Relaxed structures from a DFT study of an ordered monolayer of the phosphonic acid C18H39O3P (R-PO(OH)2 → RPO3* + H2, R = octadecyl) on bare TiN(100)

They can include metastable forms, forms that only their symmetry keeps from distorting, and reference structures, such as a clean host or a free molecule. Many lattices were held, and may come from another functional. Learned potentials proposed many of the starting structures, and made any amorphous part.

A slab (36 C, 74 H, 20 N, 6 O, 2 P and 20 Ti atoms), relaxed in rev-vdW-DF2 with the first 20 atoms held:
158
Lattice="0 10.77 0 -4.1423 -0.8285 0 0 0 54" pbc="T T F"
Ti -2.071 -0.414 1
N 0 0 1
N -2.485 1.657 1
Ti -0.414 2.071 1
Ti -2.9 3.728 1
N -0.828 4.142 1
N -3.314 5.799 1
Ti -1.243 6.213 1
Ti -3.728 7.87 1
N -1.657 8.285 1
N -2.071 -0.414 3.112
Ti 0 0 3.112
Ti -2.485 1.657 3.112
N -0.414 2.071 3.112
N -2.9 3.728 3.112
Ti -0.828 4.142 3.112
Ti -3.314 5.799 3.112
N -1.243 6.214 3.112
N -3.728 7.87 3.112
Ti -1.657 8.285 3.112
Ti -2.077 -0.385 5.211
Ti -0.418 2.069 5.243
Ti -2.898 3.73 5.244
Ti -1.234 6.184 5.211
Ti -3.722 7.87 5.179
N -1.651 8.285 5.221
N 0 0.006 5.276
N -2.49 1.661 5.281
N -0.827 4.138 5.283
N -3.31 5.793 5.276
N -3.719 7.865 7.155
N -2.07 -0.406 7.295
N -0.433 2.023 7.299
N -2.893 3.776 7.3
N -1.238 6.205 7.302
Ti -1.63 8.287 7.3
Ti -2.481 1.625 7.529
Ti -0.844 4.175 7.523
Ti -3.325 5.848 7.527
Ti 0 10.722 7.531
O -1.728 8.266 9.238
O -4.004 9.214 9.342
O -2.72 1.781 9.355
O -0.65 4.028 9.371
O -3.448 6.509 9.39
P -3.125 7.993 9.829
P -3.847 2.331 10.345
H -2.663 4.352 10.851
O -0.41 2.076 11.073
C -3.103 3.537 11.45
H -1.859 9.94 11.418
C -3.037 8.115 11.611
H -3.558 -0.556 11.752
H -2.274 2.998 11.937
H -2.248 7.404 11.919
H -0.728 5.514 11.964
C -2.71 9.563 12.017
H -3.987 7.767 12.053
C -4.107 4.071 12.478
H -0.502 4.053 12.941
H -2.853 5.715 13.108
H -1.442 0.875 13.238
C -2.387 9.712 13.503
C -3.427 4.894 13.571
H -3.142 0.954 13.714
H -1.472 9.139 13.756
C -2.196 0.408 13.902
H -2.681 4.262 14.088
H -1.029 6.9 14.071
H -3.201 9.268 14.111
C -0.257 6.303 14.595
H -0.978 2.576 15.13
H -0.805 5.48 15.092
H -3.167 7.164 15.141
C -1.781 0.578 15.363
H -0.807 0.076 15.531
C -3.721 6.351 15.648
H -2.662 2.527 15.68
C -1.675 2.038 15.805
H -2.507 0.054 16.017
H -1.319 8.37 16.127
H -2.955 5.755 16.18
C -0.546 7.788 16.663
H -0.449 4.218 17.054
H -1.087 6.977 17.186
H -3.463 8.67 17.16
C -1.21 2.2 17.252
H -0.214 1.727 17.37
H -2.132 4.127 17.597
C -1.136 3.654 17.716
C -4.003 7.861 17.689
H -1.892 1.637 17.921
H -3.224 7.283 18.224
H -1.603 9.874 18.17
C -0.82 9.306 18.706
H -4.024 4.981 18.976
H -3.755 -0.562 19.179
C -0.678 3.806 19.167
H -1.349 8.497 19.244
H -3.831 2.493 19.29
H -1.574 5.75 19.492
C -0.589 5.26 19.629
C -0.135 10.223 19.718
H -1.372 3.251 19.829
H -1.884 0.624 20.21
H -3.486 8.831 20.248
C -1.092 0.061 20.741
H -3.474 6.573 20.882
C -0.149 5.408 21.086
H -4.025 0.961 21.216
H -3.314 4.076 21.226
H -1.616 10.018 21.281
H -1.016 7.365 21.418
C -0.036 6.862 21.545
H -0.864 4.871 21.74
C -0.414 0.982 21.753
H -2.161 2.171 22.213
H -3.776 -0.41 22.298
C -1.385 1.598 22.758
H -2.902 8.173 22.811
C -3.719 6.178 22.995
H -2.736 5.682 23.12
H -1.929 0.789 23.284
H -0.181 3.321 23.265
H -0.448 8.96 23.335
C -3.612 7.628 23.465
H -0.278 6.459 23.656
C -0.717 2.508 23.787
H -4.081 1.109 24.329
H -2.485 3.663 24.255
C -1.696 3.108 24.795
H -2.318 9.747 24.752
C -3.161 7.76 24.92
H -2.186 7.249 25.05
H -2.216 2.291 25.327
H -0.557 4.878 25.279
H -4.013 9.72 25.256
C -3.041 9.207 25.397
H -3.875 7.219 25.573
C -1.033 4.033 25.813
H -0.207 3.496 26.315
H -2.843 5.077 26.372
H -1.719 0.552 26.718
C -1.991 4.58 26.87
C -2.608 9.335 26.857
H -1.646 8.806 26.997
H -3.425 0.555 27.22
C -2.469 0.013 27.321
H -0.917 6.408 27.259
H -2.423 3.735 27.44
H -3.338 8.808 27.498
C -1.328 5.559 27.836
H -0.457 5.068 28.306
H -2.158 0.076 28.376
H -3.129 6.605 28.492
C -2.258 6.088 28.925
H -2.639 5.269 29.556
H -1.737 6.804 29.582

A slab (36 C, 74 H, 20 N, 6 O, 2 P and 20 Ti atoms), relaxed in rev-vdW-DF2 with the first 20 atoms held:
158
Lattice="0 10.77 0 -4.1423 -0.8285 0 0 0 54" pbc="T T F"
Ti -2.071 -0.414 1
N 0 0 1
N -2.485 1.657 1
Ti -0.414 2.071 1
Ti -2.9 3.728 1
N -0.828 4.142 1
N -3.314 5.799 1
Ti -1.243 6.213 1
Ti -3.728 7.87 1
N -1.657 8.285 1
N -2.071 -0.414 3.112
Ti 0 0 3.112
Ti -2.485 1.657 3.112
N -0.414 2.071 3.112
N -2.9 3.728 3.112
Ti -0.828 4.142 3.112
Ti -3.314 5.799 3.112
N -1.243 6.214 3.112
N -3.728 7.87 3.112
Ti -1.657 8.285 3.112
N -4.139 -0.828 5.219
Ti -2.069 -0.412 5.238
Ti -0.403 2.025 5.237
Ti -2.902 3.735 5.217
Ti -1.242 6.202 5.216
Ti -3.733 7.918 5.232
N -1.655 8.289 5.247
N -2.482 1.653 5.255
N -0.829 4.133 5.274
N -3.316 5.806 5.272
N -0.409 2.027 7.244
N -3.738 7.911 7.236
N -2.908 3.765 7.275
N -1.236 6.176 7.271
Ti -1.643 8.318 7.348
N -2.066 -0.412 7.431
Ti -2.464 1.633 7.364
Ti -0.846 4.158 7.456
Ti -3.321 5.778 7.452
Ti -0.026 -0.004 8.08
O -2.622 1.921 9.283
O -1.673 7.997 9.253
O -0.743 3.785 9.376
O -3.361 6.16 9.382
O -0.285 1.142 9.72
O -3.963 8.766 9.701
P -4.008 1.786 9.934
P -2.994 7.581 9.919
H -1.584 9.345 11.626
C -3.878 1.998 11.718
H -2.689 3.819 11.651
C -2.712 7.491 11.693
H -1.877 6.782 11.845
H -3.089 1.286 12.025
H -0.259 4.915 11.967
H -3.271 9.535 12.097
H -0.68 2.459 12.159
C -3.557 3.415 12.206
H -3.603 7.06 12.181
C -2.385 8.89 12.239
H -0.952 0.021 13.612
C -3.277 3.415 13.713
C -1.975 8.884 13.71
H -2.151 5.264 13.769
H -1.066 8.263 13.844
H -2.413 2.753 13.92
H -2.635 0.124 14.15
H -3.872 5.456 14.129
H -4.137 2.958 14.244
C -1.71 10.291 14.248
C -2.999 4.796 14.306
H -2.763 8.401 14.318
H -0.317 1.495 15.627
C -1.251 10.31 15.705
C -2.687 4.758 15.804
H -0.309 9.734 15.801
H -1.599 6.628 15.85
H -1.804 4.111 15.975
H -1.994 1.512 16.193
H -3.315 6.78 16.248
C -1.043 0.948 16.263
H -3.527 4.275 16.343
H -1.995 9.778 16.328
C -2.424 6.139 16.404
C -0.556 0.954 17.712
H -3.838 2.114 17.661
H -3.734 -0.416 17.777
C -2.08 6.112 17.894
H -1.022 7.999 17.912
H -1.181 5.485 18.051
H -1.268 0.38 18.337
C -0.389 2.356 18.297
H -1.36 2.886 18.258
H -2.736 8.129 18.324
H -2.899 5.617 18.454
C -1.834 7.504 18.479
C -4.017 1.521 19.737
H -3.214 3.532 19.711
H -3.035 1.01 19.774
C -1.476 7.495 19.965
H -0.419 9.383 19.967
H -0.573 6.872 20.121
C -3.884 2.917 20.344
H -0.728 4.25 20.321
H -0.557 1.742 20.364
H -2.134 9.515 20.381
H -2.288 7.002 20.536
C -1.231 8.891 20.538
H -2.364 2.413 21.801
C -3.357 2.906 21.779
H -2.586 4.93 21.764
C -0.871 8.886 22.024
H -3.955 9.947 22.03
H -4.111 7.435 22.18
H -1.527 0.137 22.444
H -4.021 2.281 22.407
C -3.242 4.3 22.397
H -0.094 5.616 22.386
H -1.683 8.394 22.596
C -0.625 10.282 22.599
H -1.7 3.812 23.837
C -2.702 4.286 23.827
H -1.966 6.323 23.832
H -3.344 0.558 24.096
C -0.265 10.271 24.085
H -3.507 8.816 24.238
H -0.915 1.522 24.513
H -3.349 3.641 24.455
C -2.61 5.675 24.459
H -3.613 6.146 24.454
C -0.015 0.894 24.665
H -1.078 9.779 24.655
H -1.061 5.192 25.891
C -2.069 5.654 25.888
H -1.354 7.697 25.913
C -3.795 0.047 26.15
H -2.733 1.933 26.172
H -2.894 -0.579 26.298
H -2.706 4.995 26.509
C -1.992 7.037 26.534
H -2.999 7.499 26.532
H -0.305 2.893 26.589
H -0.465 0.379 26.718
C -3.546 1.436 26.738
H -0.443 6.551 27.958
C -1.448 7.013 27.963
H -0.729 9.072 28.002
C -3.183 1.415 28.224
H -2.129 3.325 28.257
H -2.281 0.791 28.367
H -2.084 6.353 28.583
C -1.371 8.401 28.598
H -3.843 3.437 28.715
H -2.369 8.865 28.659
H -3.992 0.914 28.789
C -2.939 2.81 28.799
H -0.956 8.36 29.617
H -2.657 2.77 29.863

A slab (36 C, 74 H, 20 N, 6 O, 2 P and 20 Ti atoms), relaxed in rev-vdW-DF2 with the first 20 atoms held:
158
Lattice="5.7992 3.3138 0 -3.3138 5.7992 0 0 0 54" pbc="T T F"
N 0 0 1
Ti -0.414 2.071 1
N 1.657 2.485 1
Ti 3.728 2.9 1
N -0.828 4.142 1
Ti 1.243 4.556 1
N 3.314 4.971 1
Ti -1.243 6.213 1
N 0.828 6.628 1
Ti 2.9 7.042 1
Ti 0 0 3.112
N -0.414 2.071 3.112
Ti 1.657 2.485 3.112
N 3.728 2.9 3.112
Ti -0.828 4.142 3.112
N 1.243 4.557 3.112
Ti 3.314 4.971 3.112
N -1.243 6.213 3.112
Ti 0.828 6.628 3.112
N 2.9 7.042 3.112
Ti -0.411 2.086 5.215
Ti 3.711 2.905 5.206
Ti 1.252 4.553 5.242
N -3.305 5.797 5.242
Ti -1.221 6.223 5.207
Ti 2.891 7.014 5.228
N 1.651 2.485 5.27
N -0.829 4.147 5.266
N 3.315 4.969 5.282
N 0.833 6.626 5.281
N 3.719 2.895 7.173
N -0.424 2.062 7.266
N 1.258 4.581 7.324
Ti -3.238 5.81 7.34
N -1.233 6.237 7.308
N 2.897 7.002 7.3
Ti -0.852 4.143 7.456
Ti 0.811 6.696 7.518
Ti 1.591 2.481 7.612
Ti 3.325 4.884 7.55
O -0.802 4.092 9.315
O -3.282 5.751 9.262
O 1.228 2.623 9.438
O 3.511 4.181 9.395
O 0.684 7.362 9.379
P 4.441 2.998 9.889
P 0.112 3.326 10.357
H 1.782 5.02 10.753
O -0.639 2.389 11.23
C 0.922 4.618 11.312
H 0.182 5.433 11.413
H 0.74 0.513 11.721
C 4.593 2.912 11.689
H -2.508 4.537 11.792
H 0.755 7.796 12.017
H 4.071 3.793 12.088
C -3.049 5.425 12.166
H 1.93 3.142 12.535
C 1.343 4.068 12.675
H 3.033 5.406 12.893
H 0.443 3.759 13.238
C 2.161 5.062 13.485
H -0.787 5.758 13.54
C -2.942 5.502 13.7
H 1.555 5.966 13.684
H 1.658 1.4 14.082
H 5.347 3.635 14.097
H 2.722 7.808 14.131
C -1.611 6.099 14.194
H 3.132 3.483 14.584
C 2.638 4.451 14.798
H 4.435 5.636 14.88
H 1.765 4.207 15.436
C 3.606 5.345 15.559
C -1.27 5.734 15.649
H 0.65 6.756 15.599
H -0.94 4.679 15.679
H 3.102 6.288 15.841
H -2.189 5.779 16.266
C -0.197 6.619 16.3
H 2.701 1.831 16.47
H 4.662 3.727 16.525
H 0.212 2.52 16.806
C 4.185 4.686 16.805
H 0.827 5.079 17.425
C -0.601 2.261 17.515
H 3.364 4.424 17.502
C 0.339 6.053 17.622
H 2.141 7.259 17.653
H -1.081 3.22 17.788
H -0.511 5.83 18.298
C 1.327 6.973 18.348
H 0.507 0.678 18.487
H 0.818 7.919 18.618
C 0.006 1.626 18.761
H 1.795 2.837 18.754
H 2.462 5.411 19.333
C 0.997 2.545 19.467
H 4.995 4.661 19.464
H -2.083 4.276 19.641
C 1.941 6.349 19.607
H 0.487 3.486 19.751
H 1.13 6.05 20.301
C 2.918 7.272 20.341
H -1.15 6.789 20.412
H 2.393 8.201 20.638
C 1.632 1.916 20.703
H 3.387 3.179 20.721
H 4.098 5.715 21.28
H 0.834 1.598 21.403
C 2.597 2.851 21.426
H -0.481 4.591 21.611
C 3.562 6.637 21.577
H 2.06 3.773 21.725
C -1.271 4.256 22.313
H 2.767 6.31 22.277
H 0.479 7.103 22.348
H -1.809 5.174 22.62
C 3.247 2.217 22.653
H 4.984 3.504 22.688
H -0.068 2.706 23.233
H 2.455 1.875 23.35
C 4.198 3.157 23.389
C -0.614 3.619 23.54
H 1.131 4.902 23.585
H 3.649 4.068 23.697
H -1.403 3.276 24.24
C 0.342 4.556 24.282
H 2.097 7.414 24.301
H -0.204 5.467 24.594
C 1.543 8.32 24.611
H 0.794 0.492 24.65
H 1.546 3.003 25.189
C 0.002 0.155 25.348
H 0.757 7.968 25.308
C 0.998 3.911 25.505
H -0.55 1.069 25.638
H 2.736 5.203 25.565
H 0.208 3.56 26.198
H -2.126 4.413 26.298
C 1.952 4.839 26.259
C -2.662 5.337 26.586
H 1.404 5.742 26.592
H -0.912 6.6 26.577
H 3.178 3.286 27.131
C -1.696 6.287 27.293
H 2.347 8.333 27.297
C 2.619 4.179 27.467
H 1.079 1.412 27.573
H 4.354 5.499 27.563
H 1.837 3.804 28.155
C 3.556 5.12 28.223
H -0.489 4.76 28.281
C -1.043 5.679 28.533
H 3.01 5.995 28.613
H -0.333 6.38 29.002
H 4.04 4.616 29.075
H -1.801 5.412 29.289

A slab (18 C, 37 H, 12 N, 3 O, 1 P and 12 Ti atoms), relaxed in rev-vdW-DF2 with the first 12 atoms held:
83
Lattice="-3.3138 5.7992 0 -4.1423 -0.8285 0 0 0 54" pbc="T T F"
Ti -2.071 -0.414 1
N 0 0 1
Ti -4.557 1.243 1
N -2.485 1.657 1
N -4.971 3.314 1
Ti -2.9 3.728 1
N -2.071 -0.414 3.112
Ti 0 0 3.112
N -4.557 1.243 3.112
Ti -2.485 1.657 3.112
Ti -4.971 3.314 3.112
N -2.9 3.728 3.112
Ti -2.076 -0.388 5.24
Ti -4.552 1.219 5.239
N -4.967 3.315 5.231
Ti -2.894 3.725 5.201
N 0.001 -0.001 5.29
N -2.484 1.656 5.291
N -2.894 3.722 7.183
N -2.079 -0.383 7.34
N -4.551 1.215 7.35
Ti -4.952 3.314 7.315
Ti -2.499 1.686 7.529
Ti -3.318 5.775 7.511
O -5.068 3.306 9.268
O -2.646 2.367 9.421
O -3.203 5.09 9.366
P -2.334 3.854 9.825
H -5.262 4.983 11.41
C -2.28 3.99 11.621
H -3.658 -0.55 11.71
H -5.636 2.465 11.969
H -3.238 3.641 12.043
C -6.117 4.618 12.01
H -1.424 0.867 13.144
H -3.136 1.097 13.507
C -5.818 4.83 13.493
C -2.244 0.507 13.797
H -4.938 4.227 13.793
H -6.663 4.463 14.109
H -4.979 1.814 14.849
H -2.547 2.865 15.23
C -1.896 0.802 15.255
H -0.998 0.221 15.546
C -1.646 2.287 15.517
H -2.714 0.443 15.911
H -4.387 3.626 16.526
H -6.09 3.833 16.944
C -5.42 1.777 16.965
H -4.513 1.205 17.247
C -5.177 3.265 17.212
H -2.081 2.246 17.638
H -3.773 5.451 18.214
H -2.163 -0.162 18.64
C -4.784 3.588 18.653
H -3.864 3.029 18.917
C -4.557 5.078 18.902
H -5.569 3.216 19.341
H -3.982 0.64 19.918
H -1.547 1.647 20.335
C -4.162 5.399 20.343
C -0.627 1.089 20.599
H -3.24 4.842 20.604
H -4.945 5.021 21.03
H -3.381 2.451 21.646
C -4.384 0.573 22.045
H -5.093 2.617 22.052
H -3.461 0.018 22.306
C -4.172 2.061 22.317
H -1.027 1.014 22.723
H -2.799 4.246 23.408
C -3.8 2.36 23.769
H -4.517 4.403 23.785
H -2.875 1.809 24.03
C -3.599 3.847 24.061
H -4.588 1.96 24.437
H -3.078 -0.584 25.178
C -3.252 4.136 25.522
H -0.659 0.395 25.582
H -2.334 3.58 25.793
C -7.197 4.797 25.805
H -4.053 3.735 26.172
H -6.934 4.985 26.858

A slab (18 C, 37 H, 12 N, 3 O, 1 P and 12 Ti atoms), relaxed in rev-vdW-DF2 with the first 12 atoms held:
83
Lattice="-3.3138 5.7992 0 -4.1423 -0.8285 0 0 0 54" pbc="T T F"
Ti -2.071 -0.414 1
N 0 0 1
Ti -4.557 1.243 1
N -2.485 1.657 1
N -4.971 3.314 1
Ti -2.9 3.728 1
N -2.071 -0.414 3.112
Ti 0 0 3.112
N -4.557 1.243 3.112
Ti -2.485 1.657 3.112
Ti -4.971 3.314 3.112
N -2.9 3.728 3.112
Ti -2.076 -0.411 5.2
Ti -4.561 1.265 5.238
Ti -2.894 3.702 5.239
N -3.317 5.798 5.232
N -2.486 1.657 5.29
N -4.971 3.314 5.29
N -2.077 -0.408 7.181
Ti -0.019 0 7.316
N -4.562 1.269 7.349
N -2.891 3.696 7.338
Ti -2.47 1.626 7.531
Ti -4.967 3.336 7.505
O -7.358 4.977 9.276
O -2.324 0.945 9.42
O -5.08 4.022 9.355
P -5.947 5.256 9.825
H -3.027 4.141 11.544
H -5.437 3.023 11.591
C -5.961 5.116 11.622
H -1.675 -0.33 12.009
H -3.422 0.009 12.001
C -6.232 3.656 12.022
H -1.602 2.17 13.269
H -3.34 2.426 13.441
C -6.298 3.41 13.529
C -2.357 2.753 13.835
H -5.359 3.759 14.004
H -2.97 4.835 13.987
H -1.67 0.345 14.94
H -3.399 0.556 15.239
C -2.248 2.392 15.315
C -2.397 0.893 15.573
H -5.409 1.904 15.701
H -3.01 2.948 15.897
H -4.917 4.257 16.596
C -2.182 0.495 17.032
H -6.63 4.449 16.981
C -5.617 4.79 17.271
H -1.18 0.838 17.359
H -2.907 1.031 17.676
H -4.738 2.353 18.254
H -2.3 3.349 18.685
C -5.329 4.379 18.714
C -5.426 2.873 18.949
H -4.318 4.73 18.999
H -6.03 4.903 19.394
H -4.502 0.438 19.911
H -2.057 1.424 20.368
C -5.099 2.461 20.383
C -1.039 1.782 20.617
H -4.083 2.819 20.644
H -5.786 2.978 21.082
H -3.408 5.144 21.582
C -4.831 0.543 22.046
H -5.103 5.306 22.045
C -0.77 -0.134 22.288
H -3.812 0.901 22.292
H -1.365 1.891 22.753
H -3.121 3.235 23.287
H -4.824 3.396 23.722
C -3.73 5.265 23.719
C -3.81 3.762 23.976
H -6.853 4.796 23.96
H -1.092 -0.009 24.423
H -2.854 1.334 24.992
C -3.477 3.379 25.417
H -4.555 1.483 25.47
C -3.543 1.873 25.663
H -2.468 3.757 25.668
H -4.173 3.902 26.101
H -3.274 1.614 26.699

A slab (18 C, 37 H, 12 N, 3 O, 1 P and 12 Ti atoms), relaxed in rev-vdW-DF2 with the first 12 atoms held:
83
Lattice="-3.3138 5.7992 0 -4.1423 -0.8285 0 0 0 54" pbc="T T F"
Ti -2.071 -0.414 1
N 0 0 1
Ti -4.557 1.243 1
N -2.485 1.657 1
N -4.971 3.314 1
Ti -2.9 3.728 1
N -2.071 -0.414 3.112
Ti 0 0 3.112
N -4.557 1.243 3.112
Ti -2.485 1.657 3.112
Ti -4.971 3.314 3.112
N -2.9 3.728 3.112
Ti -4.553 1.243 5.201
N -2.482 1.658 5.232
Ti -2.905 3.753 5.239
Ti -5.38 5.361 5.24
N -4.142 -0.828 5.291
N -4.971 3.314 5.29
N -4.553 1.242 7.184
Ti -2.468 1.659 7.317
N -2.908 3.758 7.342
N -5.381 5.356 7.346
Ti -4.155 -0.804 7.52
Ti -4.975 3.288 7.518
O -2.585 1.64 9.27
O -4.307 -0.126 9.402
O -4.858 2.609 9.384
P -3.997 1.361 9.821
H -2.196 0.134 11.527
C -3.945 1.435 11.612
H -3.64 2.479 11.808
H -4.971 1.329 12.001
H -3.267 5.223 12.067
C -2.966 0.437 12.26
H -5.168 3.75 12.934
C -6.932 4.993 12.865
H -2.427 0.964 13.068
H -0.284 0.337 13.551
C -5.923 4.141 13.638
H -2.965 3.158 13.736
H -5.37 4.792 14.343
C -2.402 3.815 14.424
H -4.77 1.749 14.491
H -3.154 4.217 15.13
C -5.523 2.151 15.196
H -2.571 1.175 15.296
H -4.961 2.808 15.888
H -4.363 -0.235 16.018
C -1.998 1.825 15.985
C -0.972 0.977 16.736
H -2.741 2.224 16.702
H -5.452 4.956 16.789
H -4.552 0.79 17.441
C -1.586 -0.197 17.498
H -3.116 4.379 17.547
H -2.345 0.184 18.208
H -5.04 2.939 18.316
C -3.875 4.761 18.258
C -4.489 3.589 19.023
H -3.321 5.409 18.964
H -2.705 2.364 19.081
H -5.249 3.972 19.731
H -4.623 0.924 19.845
C -3.465 2.749 19.787
H -2.913 3.4 20.492
H -2.286 0.375 20.638
C -4.081 1.579 20.554
C -3.063 0.748 21.333
H -4.851 1.964 21.251
H -3.375 5.539 21.359
C -3.681 -0.433 22.082
H -2.532 1.399 22.053
H -5.195 4.17 22.191
H -4.464 -0.062 22.768
H -3 3.547 22.874
C -5.984 4.538 22.874
C -2.47 4.182 23.607
H -5.469 5.192 23.604
H -4.829 2.096 23.727
H -3.249 4.557 24.295
C -5.614 2.5 24.388
H -1.971 2.475 24.876
H -5.111 3.089 25.174

A slab (36 C, 74 H, 28 N, 6 O, 2 P and 28 Ti atoms), relaxed in rev-vdW-DF2 with the first 28 atoms held:
174
Lattice="-5.7992 7.4561 0 -5.7992 -3.3138 0 0 0 54" pbc="T T F"
Ti -6.214 -1.243 1
N -4.142 -0.829 1
Ti -2.071 -0.414 1
N 0 0 1
N -6.628 0.828 1
Ti -4.557 1.243 1
N -2.485 1.657 1
N -9.113 2.485 1
Ti -7.042 2.9 1
N -4.971 3.314 1
Ti -2.9 3.728 1
Ti -9.527 4.556 1
N -7.456 4.971 1
Ti -5.385 5.385 1
N -6.214 -1.243 3.112
Ti -4.142 -0.829 3.112
N -2.071 -0.414 3.112
Ti 0 0 3.112
Ti -6.628 0.828 3.112
N -4.557 1.243 3.112
Ti -2.485 1.657 3.112
Ti -9.113 2.485 3.112
N -7.042 2.9 3.112
Ti -4.971 3.314 3.112
N -2.9 3.728 3.112
N -9.527 4.557 3.112
Ti -7.456 4.971 3.112
N -5.385 5.385 3.112
Ti -6.217 -1.244 5.217
Ti -2.074 -0.401 5.248
N -9.111 2.486 5.233
Ti -7.011 2.905 5.212
Ti -2.902 3.695 5.228
Ti -9.543 4.585 5.216
Ti -5.417 5.388 5.185
N -4.144 -0.823 5.292
N -0.004 -0.002 5.278
N -6.623 0.838 5.258
Ti -4.54 1.236 5.251
N -2.484 1.651 5.289
N -4.96 3.313 5.277
N -7.475 4.973 5.258
N -6.219 -1.253 7.175
Ti -9.103 2.485 7.206
N -5.398 5.385 7.161
N -8.685 0.424 7.325
N -7.042 2.905 7.331
N -9.536 4.54 7.339
N -2.091 -0.421 7.357
Ti -6.652 0.923 7.385
N -4.523 1.273 7.363
Ti -7.522 4.948 7.396
Ti -4.203 -0.855 7.487
Ti -2.416 1.642 7.5
Ti -4.934 3.365 7.463
Ti -5.751 7.359 7.511
O -4.927 4.071 9.347
O -4.888 -1.097 9.353
O -6.615 0.755 9.358
O -1.706 1.7 9.42
O -7.308 4.946 9.401
O -5.461 6.673 9.384
P -6.322 -0.687 9.855
P -5.855 5.23 9.859
H -9.27 1.98 11.177
H -4.212 0.167 11.263
C -6.165 -0.699 11.644
C -5.596 5.228 11.644
H -9.913 3.493 11.814
H -6.01 -1.759 11.918
C -9.957 2.396 11.938
H -5.748 4.19 11.987
H -7.117 -0.377 12.1
C -4.958 0.157 12.076
H -6.354 5.865 12.132
H -5.276 1.206 12.211
H -2.301 0.18 12.651
H -7.385 2.319 12.689
H -4.106 -1.457 13.22
C -4.267 -0.366 13.333
C -9.425 1.994 13.315
H -3.596 4.202 13.383
C -2.913 0.3 13.567
C -8.023 2.56 13.562
H -8.079 3.667 13.596
H -3.047 1.393 13.698
H -0.164 0.168 14.06
H -10.115 2.331 14.114
H -4.915 -0.242 14.222
H -5.329 2.495 14.195
H -7.86 6.086 14.639
C -2.162 -0.274 14.765
H -7.242 0.942 14.771
C -7.347 2.044 14.834
C -0.779 0.338 14.967
H -6.671 -1.876 15.065
C -5.971 2.668 15.08
H -6.078 3.769 15.161
H -9.64 4.367 15.502
H -2.764 -0.131 15.684
H -7.999 2.235 15.709
H -3.251 2.588 15.657
H -5.746 6.137 16.083
H -5.157 1.035 16.246
C -5.846 7.236 16.185
C -5.261 2.135 16.326
C -10.265 4.538 16.4
H -4.567 -1.818 16.49
C -3.88 2.755 16.554
H -3.981 3.855 16.647
H -7.541 4.451 16.964
H -6.948 -0.681 17.096
H -0.666 -0.059 17.09
H -5.895 2.312 17.217
H -9.441 2.893 17.539
C -9.548 3.992 17.632
H -3.066 1.105 17.696
C -3.156 2.206 17.785
C -8.173 4.617 17.859
C -7.566 -0.505 17.998
H -8.28 5.716 17.95
H -7.653 0.596 18.09
H -5.451 4.528 18.424
H -4.832 -0.629 18.543
H -10.179 4.156 18.528
H -3.776 2.383 18.686
H -7.355 2.972 19.002
H -0.952 1.153 19.131
C -7.458 4.072 19.093
C -6.842 -1.06 19.225
C -6.08 4.691 19.32
C -5.454 -0.456 19.442
H -6.183 5.79 19.418
H -5.544 0.644 19.537
H -9.153 1.271 19.889
H -2.719 -0.572 20.019
H -8.089 4.24 19.988
H -7.462 -0.887 20.127
H -5.265 3.037 20.451
H -4.635 -2.112 20.572
C -5.365 4.136 20.551
C -4.736 -1.013 20.672
C -3.985 4.749 20.784
C -3.356 -0.398 20.907
H -9.883 2.535 20.882
H -3.455 0.702 20.993
H -7.064 1.332 21.357
H -5.996 4.298 21.446
H -6.438 6.97 21.503
H -5.366 -0.851 21.568
H -3.179 3.091 21.913
C -3.276 4.19 22.016
H -8.352 5.414 22.063
C -2.654 -0.943 22.151
C -7.694 1.484 22.256
C -1.276 -0.329 22.395
H -7.789 2.581 22.375
H -1.378 0.769 22.502
H -4.95 1.368 22.825
H -3.908 4.353 22.91
H -3.293 -0.769 23.038
H -10.132 3.707 22.985
H -6.888 -0.193 23.355
C -6.98 0.904 23.477
H -6.272 5.465 23.518
C -6.367 6.562 23.627
C -5.598 1.516 23.705
H -5.671 2.602 23.878
C -10.787 3.865 23.858
H -5.063 -2.503 24.018
H -7.61 1.057 24.373
H -7.003 6.725 24.517
H -5.09 1.07 24.575
H -10.285 3.43 24.737
